Relaxed surfaces of Al4SnTe4 (Pa-3)

Miller indices refer to the conventional cell with roughly a = 12.6 Å. A slab's termination, or an adsorbate's site, needn't be the most stable one. Unless it was free, the lattice is the bulk crystal's, which may come from another functional.

A (100) slab (32 Al, 8 Sn and 32 Te atoms), relaxed in r2SCAN:
72
Lattice="12.9898 0 0 0 12.9898 0 0 0 27.0635" pbc="T T F"
Te 8.74 0.954 7.103
Te 10.745 7.449 7.103
Al 11.131 0.605 7.847
Al 8.353 7.1 7.847
Te 12.034 3.078 8.085
Te 7.451 9.573 8.085
Al 9.355 3.024 8.544
Al 10.129 9.519 8.544
Te 5.229 1.482 8.633
Te 1.266 7.977 8.633
Sn 7.681 4.994 9.234
Sn 11.803 11.489 9.234
Te 2.982 4.623 9.285
Te 3.513 11.118 9.285
Al 5.331 3.752 9.825
Al 1.164 10.247 9.825
Al 3.269 0.554 9.962
Al 3.226 7.049 9.962
Al 12.375 2.943 10.755
Al 7.11 9.438 10.755
Te 12.029 5.585 11.142
Al 9.376 5.941 11.138
Te 7.456 12.08 11.142
Al 10.108 12.436 11.138
Te 9.842 2.136 11.283
Te 9.643 8.631 11.283
Sn 1.367 1.366 11.725
Sn 5.128 7.861 11.725
Te 5.477 3.238 12.475
Te 1.017 9.733 12.475
Al 2.892 3.027 13.163
Al 3.603 9.522 13.163
Al 5.96 5.734 13.271
Al 0.535 12.229 13.271
Te 2.144 5.589 13.407
Te 4.351 12.084 13.407
Te 8.639 5.589 13.657
Te 10.846 12.084 13.657
Al 12.454 5.734 13.793
Al 7.03 12.229 13.793
Al 9.387 3.027 13.9
Al 10.098 9.522 13.9
Te 11.972 3.238 14.589
Te 7.512 9.733 14.589
Sn 7.862 1.366 15.339
Sn 11.623 7.861 15.339
Te 3.347 2.136 15.78
Te 3.148 8.631 15.78
Te 5.534 5.585 15.922
Al 2.881 5.941 15.925
Te 0.961 12.08 15.922
Al 3.613 12.436 15.925
Al 5.88 2.943 16.309
Al 0.615 9.438 16.309
Al 9.764 0.554 17.102
Al 9.721 7.049 17.102
Al 11.826 3.752 17.238
Al 7.659 10.247 17.238
Te 9.477 4.623 17.778
Sn 1.186 4.994 17.829
Te 10.008 11.118 17.778
Sn 5.308 11.489 17.829
Te 11.724 1.482 18.431
Te 7.761 7.977 18.431
Al 2.861 3.024 18.519
Al 3.634 9.519 18.519
Te 5.539 3.078 18.978
Te 0.956 9.573 18.978
Al 4.636 0.605 19.216
Al 1.859 7.1 19.216
Te 2.245 0.954 19.96
Te 4.25 7.449 19.96

A (100) slab (32 Al, 8 Sn and 32 Te atoms), relaxed in r2SCAN with the first 24 atoms held:
72
Lattice="12.9898 0 0 0 12.9898 0 0 0 26.155" pbc="T T F"
Te 11.919 3.351 11.001
Te 7.566 9.846 11.001
Sn 7.769 5.221 11.803
Sn 11.716 11.716 11.803
Te 5.428 1.066 12.011
Te 3.144 4.418 12.007
Te 1.066 7.561 12.011
Te 3.351 10.913 12.007
Al 2.832 0.557 12.215
Al 3.663 7.052 12.215
Al 5.632 3.663 12.52
Al 0.863 10.158 12.52
Al 12.127 2.832 13.635
Al 7.358 9.327 13.635
Al 9.327 5.937 13.94
Al 10.158 12.432 13.94
Te 9.639 2.077 14.148
Te 11.923 5.428 14.144
Te 9.846 8.572 14.148
Te 7.561 11.923 14.144
Sn 1.274 1.274 14.352
Sn 5.221 7.769 14.352
Te 5.424 3.144 15.154
Te 1.071 9.639 15.154
Te 12.184 1.18 7.468
Te 7.3 7.675 7.468
Sn 1.501 5.394 7.632
Sn 4.994 11.889 7.632
Te 9.698 4.211 7.689
Te 9.787 10.706 7.689
Al 12.39 3.89 8.196
Al 7.095 10.385 8.196
Al 10.056 0.163 8.372
Al 9.429 6.658 8.372
Te 5.418 3.414 8.473
Te 1.077 9.909 8.473
Al 5.703 0.95 9.299
Al 2.965 3.833 9.327
Al 0.792 7.445 9.299
Al 3.53 10.328 9.327
Te 2.163 1.159 9.749
Te 4.332 7.654 9.749
Te 8.476 1.02 10.145
Te 11.009 7.515 10.145
Al 12.594 0.834 10.206
Al 6.89 7.329 10.206
Al 9.29 3.555 10.318
Al 10.194 10.05 10.318
Al 2.795 2.94 15.837
Al 3.699 9.435 15.837
Al 6.1 5.661 15.949
Al 0.395 12.156 15.949
Te 1.981 5.475 16.01
Te 4.514 11.97 16.01
Te 8.658 5.336 16.406
Te 10.827 11.831 16.406
Al 9.459 2.662 16.828
Al 10.025 9.157 16.828
Al 12.198 5.545 16.856
Al 7.287 12.04 16.856
Te 11.913 3.081 17.682
Te 7.572 9.576 17.682
Al 3.561 6.332 17.783
Al 2.934 12.826 17.783
Al 5.895 2.605 17.959
Al 0.6 9.1 17.959
Sn 7.996 1.101 18.523
Te 3.203 2.284 18.466
Sn 11.489 7.596 18.523
Te 3.292 8.779 18.466
Te 5.69 5.315 18.687
Te 0.805 11.81 18.687

A (111) slab (64 Al, 16 Sn and 64 Te atoms), relaxed in r2SCAN with the first 66 atoms held:
144
Lattice="18.3704 0 0 9.1852 15.9092 0 0 0 29.2832" pbc="T T F"
Sn 20.172 6.344 11.627
Sn 13.778 11.177 11.627
Sn 21.161 14.298 11.627
Al 18.154 8.195 11.707
Al 20.566 11.624 11.707
Al 16.391 11.999 11.707
Te 16.004 0.495 12.245
Te 1.612 1.802 12.245
Te 9.94 13.612 12.245
Al 7.577 3.215 12.351
Al 11.798 4.954 12.351
Al 8.181 7.74 12.351
Al 22.381 7.619 12.529
Al 13.778 8.626 12.529
Al 18.952 15.573 12.529
Al 15.974 5.079 12.703
Al 24.356 11.294 12.703
Al 14.782 15.446 12.703
Te 18.37 10.606 12.794
Sn 9.185 5.303 13.099
Al 19.763 4.25 13.347
Al 12.169 12.578 13.347
Al 23.179 14.99 13.347
Te 16.145 7.628 13.407
Te 22.062 10.168 13.407
Te 16.904 14.023 13.407
Al 0 0 13.479
Te 6.101 1.781 14.026
Te 13.778 4.393 14.026
Te 7.677 9.735 14.026
Te 10.086 1.341 14.64
Te 17.47 3.962 14.644
Te 5.304 6.504 14.64
Te 12.166 8.064 14.64
Te 24.575 13.148 14.644
Te 13.066 14.708 14.644
Te 13.778 0.91 15.257
Te 3.084 3.522 15.257
Te 10.693 11.477 15.257
Al 9.185 5.303 15.804
Al 7.793 1.053 15.936
Al 13.562 6.222 15.936
Te 19.837 7.19 15.876
Al 6.201 8.634 15.936
Te 14.678 11.045 15.876
Te 20.596 13.584 15.876
Sn 0 0 16.184
Te 18.37 10.606 16.489
Al 11.582 0.224 16.58
Al 3.588 5.767 16.58
Al 12.385 9.918 16.58
Al 17.789 5.639 16.754
Al 22.963 12.586 16.754
Al 14.359 13.593 16.754
Al 15.758 0.349 16.933
Al 1.609 2.088 16.933
Al 10.189 13.472 16.933
Te 7.573 3.501 17.038
Te 11.552 4.808 17.038
Te 8.43 7.6 17.038
Al 20.35 9.214 17.576
Al 16.175 9.588 17.576
Al 18.586 13.017 17.576
Sn 15.58 6.914 17.656
Sn 22.963 10.035 17.656
Sn 16.568 14.869 17.656
Te 19.182 6.53 7.081
Te 14.434 11.942 7.081
Te 21.495 13.347 7.081
Te 10.702 1.024 7.536
Te 4.721 6.129 7.536
Te 12.133 8.756 7.536
Al 18.37 10.606 7.996
Te 14.532 0.455 8.424
Te 2.314 3.097 8.424
Te 10.71 12.357 8.424
Te 0 0 8.821
Al 20.883 5.764 8.949
Al 17.435 6.398 8.881
Al 12.921 10.851 8.949
Al 22.482 11.901 8.881
Al 15.193 13.52 8.881
Al 21.308 15.203 8.949
Al 10.205 2.699 9.403
Al 6.42 5.722 9.403
Al 10.931 7.488 9.403
Sn 9.185 5.303 9.459
Te 16.645 8.774 9.55
Te 20.82 10.028 9.55
Te 17.646 13.016 9.55
Al 18.653 2.397 9.988
Al 11.12 14.466 9.988
Al 25.338 14.955 9.988
Al 3.992 2.002 10.104
Al 14.64 2.456 10.104
Al 8.923 11.451 10.104
Sn 16.645 4.21 10.246
Sn 24.772 12.31 10.246
Sn 13.693 15.298 10.246
Te 8.425 1.266 10.8
Te 13.062 6.663 10.8
Te 6.069 7.98 10.8
Te 12.225 2.576 11.188
Te 5.303 4.034 11.188
Te 10.027 9.299 11.188
Te 3.882 1.269 18.095
Te 15.33 2.727 18.095
Te 8.344 11.913 18.095
Te 19.131 4.038 18.483
Te 12.302 13.232 18.483
Te 23.679 14.549 18.483
Sn 10.91 1.093 19.038
Sn 4.677 5.914 19.038
Sn 11.968 8.902 19.038
Al 12.915 2.847 19.179
Al 5.193 3.301 19.179
Al 9.447 9.762 19.179
Al 8.902 2.906 19.295
Al 11.403 6.257 19.295
Al 7.251 6.747 19.295
Te 19.094 8.196 19.733
Te 15.921 11.184 19.733
Te 20.096 12.438 19.733
Sn 0 0 19.824
Al 17.351 2.604 19.88
Al 25.81 13.724 19.88
Al 11.951 15.49 19.88
Al 15.433 6.009 20.334
Al 23.82 10.361 20.334
Al 15.858 15.448 20.334
Al 21.548 7.692 20.402
Al 14.258 9.312 20.402
Al 19.305 14.815 20.402
Te 9.185 5.303 20.462
Te 6.871 2.206 20.859
Te 13.024 4.848 20.859
Te 7.66 8.855 20.859
Al 18.37 10.606 21.287
Te 16.854 4.279 21.747
Te 24.608 12.456 21.747
Te 13.649 15.083 21.747
Te 15.246 7.865 22.202
Te 22.306 9.271 22.202
Te 17.559 14.683 22.202

A (111) slab (64 Al, 16 Sn and 64 Te atoms), relaxed in r2SCAN with the first 66 atoms held:
144
Lattice="18.3704 0 0 9.1852 15.9092 0 0 0 29.2832" pbc="T T F"
Sn 20.172 6.344 11.627
Sn 13.778 11.177 11.627
Sn 21.161 14.298 11.627
Al 18.154 8.195 11.707
Al 20.566 11.624 11.707
Al 16.391 11.999 11.707
Te 16.004 0.495 12.245
Te 1.612 1.802 12.245
Te 9.94 13.612 12.245
Al 7.577 3.215 12.351
Al 11.798 4.954 12.351
Al 8.181 7.74 12.351
Al 22.381 7.619 12.529
Al 13.778 8.626 12.529
Al 18.952 15.573 12.529
Al 15.974 5.079 12.703
Al 24.356 11.294 12.703
Al 14.782 15.446 12.703
Te 18.37 10.606 12.794
Sn 9.185 5.303 13.099
Al 19.763 4.25 13.347
Al 12.169 12.578 13.347
Al 23.179 14.99 13.347
Te 16.145 7.628 13.407
Te 22.062 10.168 13.407
Te 16.904 14.023 13.407
Al 0 0 13.479
Te 6.101 1.781 14.026
Te 13.778 4.393 14.026
Te 7.677 9.735 14.026
Te 10.086 1.341 14.64
Te 17.47 3.962 14.644
Te 5.304 6.504 14.64
Te 12.166 8.064 14.64
Te 24.575 13.148 14.644
Te 13.066 14.708 14.644
Te 13.778 0.91 15.257
Te 3.084 3.522 15.257
Te 10.693 11.477 15.257
Al 9.185 5.303 15.804
Al 7.793 1.053 15.936
Al 13.562 6.222 15.936
Te 19.837 7.19 15.876
Al 6.201 8.634 15.936
Te 14.678 11.045 15.876
Te 20.596 13.584 15.876
Sn 0 0 16.184
Te 18.37 10.606 16.489
Al 11.582 0.224 16.58
Al 3.588 5.767 16.58
Al 12.385 9.918 16.58
Al 17.789 5.639 16.754
Al 22.963 12.586 16.754
Al 14.359 13.593 16.754
Al 15.758 0.349 16.933
Al 1.609 2.088 16.933
Al 10.189 13.472 16.933
Te 7.573 3.501 17.038
Te 11.552 4.808 17.038
Te 8.43 7.6 17.038
Al 20.35 9.214 17.576
Al 16.175 9.588 17.576
Al 18.586 13.017 17.576
Sn 15.58 6.914 17.656
Sn 22.963 10.035 17.656
Sn 16.568 14.869 17.656
Te 19.185 6.54 7.079
Te 14.442 11.934 7.079
Te 21.484 13.344 7.079
Te 10.698 1.02 7.534
Te 4.72 6.135 7.534
Te 12.138 8.754 7.534
Al 18.37 10.606 8.109
Te 14.532 0.456 8.42
Te 2.314 3.096 8.42
Te 10.709 12.357 8.42
Te 0 0 8.824
Al 20.888 5.763 8.946
Al 17.439 6.388 8.873
Al 12.918 10.847 8.946
Al 22.489 11.909 8.873
Al 15.183 13.522 8.873
Al 21.306 15.208 8.946
Al 10.202 2.712 9.39
Al 6.433 5.718 9.39
Al 10.921 7.479 9.39
Sn 9.185 5.303 9.458
Te 16.643 8.777 9.548
Te 20.818 10.025 9.548
Te 17.65 13.017 9.548
Al 18.657 2.399 9.989
Al 11.119 14.461 9.989
Al 25.335 14.958 9.989
Al 3.988 2.007 10.11
Al 14.638 2.45 10.11
Al 8.93 11.452 10.11
Sn 16.644 4.205 10.249
Sn 24.777 12.312 10.249
Sn 13.69 15.301 10.249
Te 8.432 1.268 10.802
Te 13.056 6.668 10.802
Te 6.068 7.973 10.802
Te 12.222 2.578 11.184
Te 5.306 4.036 11.184
Te 10.027 9.296 11.184
Te 3.879 1.267 18.1
Te 15.333 2.725 18.1
Te 8.343 11.916 18.1
Te 19.124 4.035 18.482
Te 12.303 13.239 18.482
Te 23.685 14.544 18.482
Sn 10.911 1.098 19.034
Sn 4.68 5.911 19.034
Sn 11.964 8.901 19.034
Al 12.917 2.853 19.173
Al 5.198 3.296 19.173
Al 9.441 9.76 19.173
Al 8.898 2.904 19.295
Al 11.406 6.254 19.295
Al 7.251 6.751 19.295
Te 19.091 8.195 19.735
Te 15.922 11.188 19.735
Te 20.098 12.435 19.735
Sn 0 0 19.826
Al 17.354 2.591 19.893
Al 25.82 13.733 19.893
Al 11.937 15.494 19.893
Al 15.435 6.004 20.338
Al 23.823 10.365 20.338
Al 15.853 15.449 20.338
Al 21.558 7.691 20.41
Al 14.252 9.304 20.41
Al 19.302 14.824 20.41
Te 9.185 5.303 20.459
Te 6.871 2.207 20.863
Te 13.023 4.847 20.863
Te 7.661 8.855 20.863
Al 18.37 10.606 21.174
Te 16.858 4.283 21.749
Te 24.602 12.458 21.749
Te 13.651 15.077 21.749
Te 15.256 7.868 22.205
Te 22.299 9.278 22.205
Te 17.556 14.672 22.205

A (210) slab (64 Al, 16 Sn and 64 Te atoms), relaxed in r2SCAN:
144
Lattice="12.9898 0 0 0 29.0461 0 0 0 25.6543" pbc="T T F"
Sn 7.726 13.433 7.359
Sn 11.759 27.956 7.359
Te 3.347 5.788 7.503
Te 3.148 20.311 7.503
Te 0.802 2.484 7.832
Te 5.692 17.007 7.832
Al 0.954 5.155 8.037
Al 5.541 19.678 8.037
Te 3.17 13.419 8.087
Te 3.325 27.942 8.087
Sn 11.639 6.378 8.201
Te 11.937 11.117 8.224
Sn 7.846 20.901 8.201
Te 7.547 25.64 8.224
Al 9.303 11.623 8.574
Al 10.182 26.146 8.574
Te 7.777 4.239 8.861
Te 11.708 18.762 8.861
Te 7.61 0.364 8.952
Al 2.792 1.194 9.015
Te 11.874 14.887 8.952
Al 3.703 15.717 9.015
Al 5.617 13.203 9.087
Al 0.878 27.726 9.087
Al 10.299 0.217 9.179
Al 9.186 14.74 9.179
Al 12.517 8.692 9.329
Te 2.187 9.293 9.32
Al 6.968 23.215 9.329
Te 4.308 23.816 9.32
Te 8.748 9.103 9.389
Te 10.736 23.627 9.389
Al 10.104 4.782 9.789
Al 9.38 19.305 9.789
Al 2.841 6.781 9.853
Al 3.654 21.304 9.853
Al 6.311 9.219 10.13
Al 0.183 23.742 10.13
Al 0.363 2.986 10.432
Al 12.277 12.695 10.404
Al 6.131 17.509 10.432
Al 7.208 27.218 10.404
Te 4.455 2.59 10.516
Te 5.482 6.887 10.498
Te 2.04 17.113 10.516
Te 1.013 21.41 10.498
Al 7.17 2.395 10.596
Al 12.315 16.918 10.596
Te 10.834 2.311 10.806
Te 8.651 16.834 10.806
Te 5.375 11.344 11.117
Te 1.12 25.867 11.117
Te 1.244 0.493 11.246
Te 5.251 15.016 11.246
Te 9.732 12.616 11.406
Te 9.753 27.139 11.406
Sn 1.259 5.321 11.582
Al 2.791 10.574 11.585
Sn 5.236 19.844 11.582
Al 3.704 25.098 11.585
Te 12.025 9.311 11.895
Te 7.46 23.834 11.895
Al 3.86 0.453 12.005
Al 9.401 9.898 11.976
Al 2.635 14.976 12.005
Al 10.083 24.421 11.976
Te 9.597 5.893 12.225
Te 9.888 20.416 12.225
Sn 1.234 12.641 12.355
Sn 5.261 27.164 12.355
Al 12.088 6.728 12.569
Al 7.396 21.251 12.569
Al 5.593 7.795 13.085
Al 0.902 22.318 13.085
Sn 7.728 1.882 13.3
Sn 11.756 16.405 13.3
Te 3.102 8.63 13.429
Te 3.393 23.153 13.429
Al 10.355 14.07 13.649
Al 9.13 28.593 13.649
Al 2.906 4.625 13.678
Al 3.589 19.148 13.678
Te 5.53 5.212 13.759
Te 0.965 19.735 13.759
Al 9.286 3.949 14.069
Sn 7.754 9.202 14.072
Al 10.199 18.472 14.069
Sn 11.731 23.725 14.072
Te 3.237 1.907 14.248
Te 3.258 16.431 14.248
Te 7.739 14.03 14.408
Te 11.745 28.553 14.408
Te 11.87 3.179 14.537
Te 7.615 17.702 14.537
Te 4.339 12.212 14.848
Te 2.156 26.735 14.848
Te 10.95 11.933 15.138
Al 0.675 12.128 15.058
Te 8.535 26.456 15.138
Al 5.82 26.651 15.058
Al 5.782 1.828 15.25
Te 11.977 7.636 15.156
Al 6.858 11.537 15.222
Al 0.713 16.352 15.25
Te 7.508 22.159 15.156
Al 12.626 26.06 15.222
Al 12.806 5.304 15.525
Al 6.678 19.827 15.525
Al 9.336 7.742 15.801
Al 10.149 22.265 15.801
Al 3.609 9.741 15.866
Al 2.885 24.264 15.866
Te 8.682 5.23 16.335
Te 2.253 5.42 16.265
Al 6.022 5.831 16.326
Te 10.803 19.753 16.335
Te 4.241 19.943 16.265
Al 0.473 20.354 16.326
Al 3.804 14.306 16.475
Al 2.691 28.829 16.475
Al 12.112 1.32 16.567
Al 9.287 13.329 16.639
Al 7.373 15.843 16.567
Al 10.198 27.852 16.639
Te 1.116 14.159 16.702
Te 5.379 28.683 16.702
Te 1.282 10.284 16.793
Te 5.213 24.807 16.793
Al 2.808 2.9 17.08
Al 3.687 17.423 17.08
Te 5.442 3.406 17.431
Te 1.053 17.929 17.431
Sn 5.144 8.145 17.453
Sn 1.351 22.668 17.453
Te 9.665 1.104 17.567
Al 7.449 9.368 17.618
Te 9.82 15.627 17.567
Al 12.036 23.891 17.618
Te 7.297 12.039 17.822
Te 12.187 26.562 17.822
Te 9.842 8.735 18.151
Te 9.643 23.258 18.151
Sn 1.231 1.09 18.295
Sn 5.264 15.613 18.295

A (201) slab (64 Al, 16 Sn and 64 Te atoms), relaxed in r2SCAN with the first 54 atoms held:
144
Lattice="12.9898 0 0 0 29.0461 0 0 0 25.9415" pbc="T T F"
Sn 11.716 16.233 10.949
Te 4.418 20.873 10.947
Al 3.663 0.884 10.996
Te 1.066 1.431 11.042
Te 7.566 18.264 11.067
Te 10.913 20.781 11.132
Te 7.566 3.926 11.159
Al 5.937 8.219 11.533
Te 9.639 12.187 11.547
Te 3.351 16.86 11.49
Al 7.052 20.827 11.504
Te 2.077 8.265 11.905
Te 5.424 25.12 11.878
Te 5.424 10.782 11.97
Te 11.923 27.615 11.995
Al 9.327 28.162 12.041
Te 8.572 8.173 12.09
Sn 1.274 12.813 12.088
Al 12.432 7.848 12.276
Al 0.863 17.306 12.286
Al 2.836 24.505 12.419
Te 3.351 4.43 12.536
Al 10.158 14.636 12.539
Al 0.863 3.525 12.658
Sn 11.716 5.239 12.713
Al 2.836 10.718 12.787
Te 7.561 15 12.949
Te 1.066 19.855 12.992
Sn 5.221 0.57 13.228
Al 9.331 24.138 13.155
Al 7.358 2.284 13.284
Te 9.846 1.379 13.405
Al 3.663 20.22 13.402
Al 9.331 10.35 13.522
Al 7.358 17.55 13.655
Al 5.937 27.008 13.666
Al 2.832 6.694 13.901
Te 5.428 7.24 13.946
Sn 7.769 22.042 13.853
Te 2.077 26.682 13.852
Te 11.919 24.073 13.972
Te 8.572 26.59 14.036
Te 11.919 9.735 14.064
Al 0.557 14.028 14.438
Te 3.144 22.669 14.394
Al 12.432 26.636 14.409
Te 9.846 17.996 14.452
Te 1.071 1.884 14.782
Te 4.418 14.075 14.81
Te 7.561 4.378 14.9
Al 10.158 4.925 14.945
Te 1.071 16.591 14.875
Te 10.913 13.982 14.994
Sn 5.221 18.623 14.993
Te 7.57 3.296 6.91
Sn 4.947 17.913 7.164
Te 9.803 18.759 7.645
Al 5.395 9.041 7.845
Te 5.204 24.868 7.762
Te 3.458 10.696 7.939
Te 1.921 14.999 7.902
Te 8.632 15.066 8.049
Te 11.823 26.76 7.97
Te 11.66 12.496 8.129
Sn 7.75 10.278 8.152
Al 7.072 19.065 8.235
Al 6.161 15.816 8.29
Al 7.471 5.307 8.496
Te 9.894 6.315 8.569
Al 9.003 12.569 8.639
Te 1.275 5.344 8.701
Te 1.167 19.4 8.696
Al 9.688 20.982 8.914
Te 7.292 21.764 8.908
Te 4.386 2.435 9.015
Al 12.649 14.766 8.957
Te 10.817 2.408 9.094
Al 3.042 25.092 9.091
Al 9.561 26.912 9.084
Al 7.043 2.119 9.155
Sn 5.418 6.796 9.279
Te 3.222 27.791 9.339
Al 0.184 3.208 9.392
Al 5.495 11.409 9.382
Al 3.582 18.642 9.427
Al 9.366 8.702 9.638
Al 5.607 26.692 9.627
Al 3.577 4.914 9.874
Te 12.002 9.127 9.938
Sn 7.627 28.527 9.881
Te 5.292 13.986 9.965
Al 10.193 18.291 10.314
Al 12.107 25.542 10.286
Al 2.704 14.497 10.354
Te 9.627 24.509 10.431
Sn 1.157 23.775 10.466
Al 10.2 4.479 10.577
Al 0.712 21.056 10.589
Al 12.157 11.672 10.692
Al 5.662 23.183 15.25
Al 3.705 1.33 15.364
Al 7.207 13.799 15.353
Te 3.132 10.347 15.51
Sn 7.652 11.08 15.476
Al 3.698 16.564 15.627
Al 9.199 20.359 15.587
Al 5.612 9.313 15.655
Te 11.786 20.87 15.976
Te 5.507 25.728 16.004
Al 10.072 0.896 16.067
Sn 1.132 6.328 16.06
Al 12.102 8.163 16.315
Al 2.871 26.153 16.303
Al 6.679 2.602 16.549
Al 10.077 16.213 16.514
Te 9.717 7.065 16.602
Al 11.99 23.446 16.56
Sn 11.913 28.059 16.663
Te 4.322 3.401 16.847
Al 0.548 3.69 16.786
Te 10.88 3.374 16.927
Al 3.066 7.944 16.857
Al 9.537 9.764 16.85
Te 0.797 13.091 17.034
Al 3.193 13.874 17.027
Al 6.154 20.089 16.985
Te 7.77 0.466 17.241
Te 7.662 15.455 17.246
Al 2.508 22.286 17.303
Al 0.976 0.502 17.445
Te 3.399 28.541 17.372
Al 0.577 15.791 17.706
Al 12.656 19.039 17.651
Te 5.165 22.36 17.813
Sn 1.255 24.578 17.789
Te 2.137 19.789 17.892
Te 5.328 8.096 17.972
Te 8.416 19.856 18.039
Te 9.953 24.159 18.002
Al 11.89 25.814 18.097
Te 11.698 9.987 18.179
Te 3.308 16.097 18.297
Sn 11.442 16.942 18.777
Te 1.075 2.513 19.032
